Relaxed structures from a DFT study of CH3C(C)CH adsorbed on Si-terminated TaSi2(10-12)

They can include metastable forms and reference structures, such as a clean host or a free molecule. Learned potentials proposed many of the starting structures, and made any amorphous part.

A slab (C4H4Si60Ta27), relaxed in rev-vdW-DF2 with the first 45 atoms held:
95
Lattice="14.3049 0 0 -4.6427 10.6756 0 0 0 25" pbc="T T F"
Si 10.787 1.638 6
Si 6.519 2.264 6.038
Si -0.298 5.197 6
Si 9.74 5.822 6.038
Si 2.923 8.755 6
Si -1.344 9.381 6.038
Si 13.721 0.529 6.488
Si 2.636 4.087 6.488
Si 5.857 7.646 6.488
Ta 8.317 0.564 6.88
Si 4.068 1.101 6.86
Ta 11.538 4.123 6.88
Si 7.289 4.66 6.86
Ta 0.454 7.681 6.88
Si 10.509 8.218 6.86
Ta 0.257 3.004 7.31
Ta 3.478 6.563 7.31
Ta 6.698 10.121 7.31
Ta 1.67 0.107 7.74
Ta 4.891 3.665 7.74
Ta 8.112 7.224 7.74
Si 9.069 3.049 7.759
Si -2.015 6.607 7.759
Si 1.205 10.166 7.759
Si 12.182 1.921 8.132
Si 1.098 5.48 8.132
Si 4.319 9.038 8.132
Si 6.761 2.045 8.581
Si 2.493 2.671 8.62
Si 9.981 5.604 8.581
Si 5.714 6.229 8.62
Si -1.103 9.162 8.581
Si 8.935 9.788 8.62
Si 9.695 0.936 9.069
Si -1.389 4.494 9.069
Si 1.831 8.053 9.069
Si 0.042 1.508 9.442
Si 3.263 5.067 9.442
Si 6.483 8.625 9.442
Ta 4.291 0.971 9.461
Ta 7.512 4.53 9.461
Ta 10.733 8.088 9.461
Ta 10.536 3.411 9.891
Ta -0.548 6.97 9.891
Ta 2.672 10.528 9.891
Ta 11.948 0.512 10.292
Si 5.057 3.439 10.339
Ta 0.865 4.067 10.321
Si 8.283 7.003 10.314
Ta 4.092 7.625 10.304
Si -2.822 10.556 10.309
Si 8.188 2.31 10.679
Si 11.399 5.888 10.705
Si 0.318 9.44 10.691
Si 2.743 2.453 11.181
Si 12.788 3.085 11.173
Si 5.962 6.02 11.214
Si 1.702 6.627 11.171
Si 9.144 9.571 11.249
Si 4.901 10.2 11.163
Si 5.638 1.35 11.706
Si -2.226 8.471 11.72
Si 8.856 4.921 11.76
Ta 0.277 1.391 12.027
Ta 6.715 8.556 12.008
Ta 3.568 4.954 12.068
Si 10.425 1.909 12.166
Si -0.679 5.487 12.19
Si 2.525 9.041 12.216
Ta 3.316 0.205 12.379
Ta 6.573 3.777 12.445
Ta 9.758 7.344 12.4
Ta 7.906 0.929 12.835
Ta 0.054 8.024 12.822
Si 12.209 0.285 12.932
Ta 11.143 4.473 12.851
Si 4.339 7.425 12.941
Si 1.24 3.761 12.998
Si 7.3 6.346 13.241
Si -3.747 9.761 13.253
Si 3.462 2.558 13.501
Si 12.82 2.677 13.574
Si 8.958 3.217 13.62
Si 1.642 6.163 13.586
Si -2.211 6.866 13.612
Si 4.927 9.803 13.579
Si 1.006 10.424 13.621
C 4.705 3.96 13.677
C 6.774 5.072 14.506
C 5.667 4.196 14.699
H 7.545 4.979 15.284
H 5.508 2.289 15.717
C 5.641 3.355 15.957
H 6.556 3.47 16.552
H 4.783 3.667 16.574

A slab (C4H4Si60Ta27), relaxed in rev-vdW-DF2 with the first 45 atoms held:
95
Lattice="14.3049 0 0 -4.6427 10.6756 0 0 0 25" pbc="T T F"
Si 10.787 1.638 6
Si 6.519 2.264 6.038
Si -0.298 5.197 6
Si 9.74 5.822 6.038
Si 2.923 8.755 6
Si -1.344 9.381 6.038
Si 13.721 0.529 6.488
Si 2.636 4.087 6.488
Si 5.857 7.646 6.488
Ta 8.317 0.564 6.88
Si 4.068 1.101 6.86
Ta 11.538 4.123 6.88
Si 7.289 4.66 6.86
Ta 0.454 7.681 6.88
Si 10.509 8.218 6.86
Ta 0.257 3.004 7.31
Ta 3.478 6.563 7.31
Ta 6.698 10.121 7.31
Ta 1.67 0.107 7.74
Ta 4.891 3.665 7.74
Ta 8.112 7.224 7.74
Si 9.069 3.049 7.759
Si -2.015 6.607 7.759
Si 1.205 10.166 7.759
Si 12.182 1.921 8.132
Si 1.098 5.48 8.132
Si 4.319 9.038 8.132
Si 6.761 2.045 8.581
Si 2.493 2.671 8.62
Si 9.981 5.604 8.581
Si 5.714 6.229 8.62
Si -1.103 9.162 8.581
Si 8.935 9.788 8.62
Si 9.695 0.936 9.069
Si -1.389 4.494 9.069
Si 1.831 8.053 9.069
Si 0.042 1.508 9.442
Si 3.263 5.067 9.442
Si 6.483 8.625 9.442
Ta 4.291 0.971 9.461
Ta 7.512 4.53 9.461
Ta 10.733 8.088 9.461
Ta 10.536 3.411 9.891
Ta -0.548 6.97 9.891
Ta 2.672 10.528 9.891
Ta 11.945 0.52 10.303
Si 5.058 3.445 10.32
Ta 0.865 4.071 10.29
Si 8.269 6.999 10.307
Ta 4.093 7.644 10.297
Si -2.812 10.568 10.33
Si 8.165 2.319 10.698
Si 11.397 5.872 10.698
Si 0.319 9.448 10.702
Si 2.721 2.449 11.198
Si 12.775 3.075 11.229
Si 5.939 6.018 11.248
Si 1.688 6.658 11.154
Si 9.122 9.57 11.24
Si 4.914 10.199 11.156
Si 8.866 4.909 11.73
Si -2.225 8.488 11.709
Si 5.565 1.378 11.814
Ta 0.275 1.398 11.989
Ta 3.512 5.017 11.997
Ta 6.717 8.525 12.033
Si 10.353 1.924 12.166
Si -0.715 5.504 12.202
Si 2.538 9.075 12.189
Ta 6.538 3.783 12.42
Ta 9.759 7.329 12.375
Ta 3.255 0.242 12.493
Ta 7.88 0.929 12.843
Ta 0.037 8.053 12.844
Si 1.238 4.135 12.886
Ta 11.153 4.46 12.856
Si 4.346 7.497 12.924
Si 12.192 0.433 12.967
Si -3.796 9.716 13.233
Si 4.032 2.831 13.28
Si 7.348 6.224 13.252
Si 8.878 3.312 13.632
Si 1.99 6.566 13.586
Si -2.218 6.875 13.637
Si 5.067 9.963 13.577
Si 1.024 10.384 13.634
Si 12.981 2.732 13.776
C 0.616 2.686 13.87
C 2.96 1.738 14.386
C 1.532 1.853 14.6
H 3.473 1.261 15.232
H -0.069 0.856 15.686
C 0.992 1.121 15.807
H 1.569 0.217 16.048
H 1.065 1.812 16.665
